Relaxed point defects in In2SbAs (P-4m2)

Each is one defect in a periodic cell, named by the atoms that it adds and removes. Nearby atoms may have rearranged, and its site needn't be the most stable one. Unless it was free, the lattice is the bulk crystal's, which may come from another functional.

Si in place of one In atom (As24In47Sb24Si, charge +1), relaxed in r2SCAN+rVV10:
96
Lattice="0 8.9126 -12.6172 8.9126 13.3689 0 8.9126 -13.3689 0" pbc="T T T"
Sb 8.918 4.403 -12.61
Sb 8.918 8.892 -12.606
Sb 13.367 8.897 -12.613
Sb 13.367 13.383 -12.615
Sb 8.922 -4.315 -12.504
Sb 8.92 -0.147 -12.511
In 4.41 11.137 -10.981
In 13.415 11.141 -10.971
In 8.916 15.63 -10.952
Si 8.914 -2.229 -10.942
In 4.456 2.239 -10.93
In 8.918 2.187 -10.908
In 13.379 2.239 -10.932
In 4.464 6.671 -10.928
In 8.91 6.651 -10.933
In 13.356 6.676 -10.926
In 8.913 11.143 -10.949
In 8.91 20.088 -10.908
As 6.882 -2.227 -9.576
As 10.949 -2.229 -9.581
As 6.686 2.243 -9.461
As 11.15 2.243 -9.461
As 2.234 6.678 -9.462
As 6.686 6.684 -9.456
As 11.135 6.688 -9.455
As 15.59 6.68 -9.46
As 6.649 11.136 -9.478
As 11.177 11.139 -9.473
As 6.694 15.601 -9.47
As 11.139 15.602 -9.47
In 6.754 0.011 -8.025
In 11.094 0.006 -8.031
In 2.234 4.449 -7.991
In 15.599 4.448 -7.991
In 6.689 4.468 -7.98
In 11.148 4.471 -7.981
In 2.183 8.91 -8.021
In 6.677 8.917 -7.994
In 11.153 8.919 -7.989
In 15.656 8.912 -8.017
In 6.688 13.366 -8.015
In 11.152 13.371 -8.008
Sb 4.494 -0.025 -6.357
Sb 13.35 -0.027 -6.358
Sb 8.921 -4.471 -6.277
Sb 8.926 0 -6.281
Sb 0.004 4.453 -6.311
Sb 4.457 4.459 -6.303
Sb 8.919 4.463 -6.301
Sb 13.378 4.459 -6.302
Sb 4.428 8.938 -6.325
Sb 8.915 8.925 -6.313
Sb 13.408 8.94 -6.326
Sb 8.918 13.359 -6.329
In 4.483 2.208 -4.657
In 13.347 2.207 -4.656
In 8.913 15.586 -4.651
In 8.913 -6.711 -4.61
In 4.449 -2.21 -4.615
In 8.917 -2.234 -4.613
In 13.38 -2.211 -4.614
In 8.917 2.243 -4.618
In 4.421 6.693 -4.63
In 8.912 6.698 -4.633
In 13.406 6.694 -4.63
In 8.911 11.149 -4.629
As 2.237 2.217 -3.187
As 6.688 2.231 -3.153
As 15.593 2.217 -3.181
As 6.671 6.707 -3.172
As 11.156 6.707 -3.174
As 6.708 -6.712 -3.114
As 11.119 -6.713 -3.114
As 6.686 -2.231 -3.149
As 11.147 -2.23 -3.144
As 11.145 2.232 -3.15
As 6.706 11.176 -3.127
As 11.122 11.174 -3.132
In 6.693 -4.46 -1.679
In 11.144 -4.461 -1.678
In 2.237 0.042 -1.661
In 6.705 0.003 -1.69
In 11.136 0.005 -1.685
In 15.604 0.045 -1.654
In 2.24 4.404 -1.668
In 15.599 4.407 -1.663
In 6.694 4.474 -1.704
In 11.144 4.476 -1.702
In 6.686 8.928 -1.69
In 11.149 8.927 -1.692
Sb 4.46 -4.457 -0.002
Sb 13.375 -4.454 0.001
Sb 4.473 -0.021 0
Sb 4.471 4.47 -0.001
Sb 8.919 4.476 -0.008
Sb 8.919 8.968 -0.009

Si in place of one In atom (As12In23Sb12Si, charge +1), relaxed in HSE06:
48
Lattice="-4.4563 -8.9126 -6.3086 4.4563 -8.9126 6.3086 -8.9126 4.4563 6.3086" pbc="T T T"
Sb -4.439 -8.779 -6.178
As -6.484 -6.688 -3.266
As -2.409 -6.687 -3.274
In -6.626 -8.929 -1.722
In -2.286 -8.933 -1.722
In -6.611 -4.451 -1.712
In -2.28 -4.443 -1.712
In -2.221 -13.416 -1.647
Sb -4.462 -13.35 0
Sb -4.458 -8.916 0.018
Sb -0.039 -8.927 -0.034
Sb -8.873 -4.496 -0.038
Sb -4.455 -4.469 0.039
Sb 0.009 -13.507 0.141
In -8.962 -2.244 1.607
Si 0.005 -15.601 1.681
In -4.447 -11.14 1.692
In 0.017 -11.137 1.709
In -8.914 -6.707 1.665
In -4.483 -6.705 1.717
In -0.012 -6.684 1.653
In -4.507 -2.225 1.689
In -0.017 -2.234 1.702
As -6.756 -2.234 3.149
As -2.255 -2.245 3.146
As -6.689 -11.135 3.152
As -2.216 -11.127 3.162
As -11.132 -6.731 3.16
As -6.722 -6.715 3.191
As -2.228 -6.687 3.151
In -6.677 -13.332 4.649
In -2.223 -8.899 4.632
In -6.703 -4.461 4.625
In -2.24 -4.467 4.627
In -6.691 0.002 4.611
In -6.688 -8.95 4.664
In 2.241 -8.854 4.661
Sb -4.432 0.016 6.248
Sb -4.45 -8.889 6.318
Sb 0 -8.912 6.322
Sb -4.468 -4.455 6.3
Sb -8.935 0.013 6.269
In -4.437 -2.209 7.944
In -4.42 -6.663 7.996
In 0.051 -6.665 7.963
As -6.67 -2.219 9.433
As -2.191 -6.658 9.484
As -6.649 -6.639 9.486

Si in place of one In atom (As12In23Sb12Si, atomic moments summing to 0.5 μB), relaxed in HSE06:
48
Lattice="-4.4563 -8.9126 -6.3086 4.4563 -8.9126 6.3086 -8.9126 4.4563 6.3086" pbc="T T T"
Sb -4.434 -8.763 -6.167
As -2.409 -6.668 -3.265
As -6.47 -6.674 -3.237
As -2.214 -11.173 -3.135
In -6.645 -8.915 -1.71
In -2.312 -8.913 -1.729
In -6.632 -4.438 -1.699
In -2.31 -4.423 -1.721
In -2.223 -13.401 -1.638
Sb -4.462 -13.341 0.018
Sb -8.898 -8.882 -0.039
Sb -4.466 -8.903 0.038
Sb -0.054 -8.91 -0.029
Sb -8.885 -4.473 -0.018
Sb -0.041 -4.426 -0.036
Sb -4.464 -4.447 0.054
Sb 0.016 -13.491 0.154
In -8.97 -2.223 1.618
Si 0.002 -15.586 1.687
In -4.438 -11.128 1.705
In 0.024 -11.121 1.714
In -8.911 -6.686 1.679
In -4.473 -6.684 1.721
In -0.003 -6.666 1.655
In -4.508 -2.209 1.705
In -0.014 -2.216 1.705
As -6.678 -11.123 3.167
As -2.204 -11.113 3.178
As -6.709 -6.695 3.199
As -2.213 -6.67 3.161
As -6.755 -2.22 3.163
As -2.247 -2.23 3.159
In -2.226 -8.881 4.637
In -2.246 -4.452 4.632
In -6.716 -4.447 4.632
In -6.704 0.013 4.621
In -6.689 -13.33 4.653
In -6.697 -8.931 4.668
In 2.237 -8.839 4.67
Sb -4.45 -8.871 6.326
Sb 0.001 -8.898 6.34
Sb -4.471 -4.437 6.312
In 0.072 -6.655 7.982
In -4.409 -6.648 8.005
In -4.431 -2.193 7.96
As -6.662 -2.204 9.448
As -2.174 -6.655 9.491
As -6.637 -6.618 9.496

Si in place of one In atom (As12In23Sb12Si, charge -1), loosely relaxed in HSE06:
48
Lattice="-4.4563 -8.9126 -6.3086 4.4563 -8.9126 6.3086 -8.9126 4.4563 6.3086" pbc="T T T"
Sb -4.443 -8.674 -6.099
Si -4.41 -6.638 -4.386
As -6.784 -6.714 -3.391
In -6.723 -8.842 -1.78
In -6.73 -4.563 -1.801
In -2.198 -8.81 -1.742
In -2.208 -4.507 -1.748
In -2.17 -13.393 -1.568
Sb -4.474 -8.883 -0.082
Sb -4.477 -4.471 -0.095
Sb -8.885 -8.876 0.009
Sb 0.002 -8.914 0.002
Sb -8.874 -4.437 -0.01
Sb -0.01 -4.417 0.014
Sb 0.053 -13.546 0.177
In -4.499 -11.123 1.6
In -4.478 -6.672 1.633
In -4.35 -2.235 1.592
In -0.049 -11.167 1.705
In 0.01 -6.665 1.686
In -8.889 -6.649 1.698
In -8.67 -2.217 1.7
In 0.082 -2.162 1.717
As -11.003 -2.209 2.961
As -2.304 -11.159 3.127
As -2.248 -6.678 3.121
As -2.181 -2.221 3.133
As -6.692 -11.122 3.153
As 2.148 -11.082 3.232
As -11.078 -6.684 3.23
As -6.667 -6.676 3.189
As 2.243 -6.653 3.187
As -6.485 -2.21 3.18
In -2.253 -8.916 4.583
In -2.221 -4.451 4.604
In -6.654 -4.436 4.64
In -6.739 -13.287 4.722
In -6.696 -8.934 4.669
In 2.247 -8.823 4.744
In -6.679 0.016 4.659
Sb -4.441 -8.902 6.324
Sb -0.066 -8.859 6.315
Sb -4.437 -4.457 6.331
Sb -0.031 -4.5 6.322
In -4.606 -6.681 8.012
In -4.461 -2.207 7.984
In -0.266 -6.683 8.102
As -2.455 -6.638 9.573
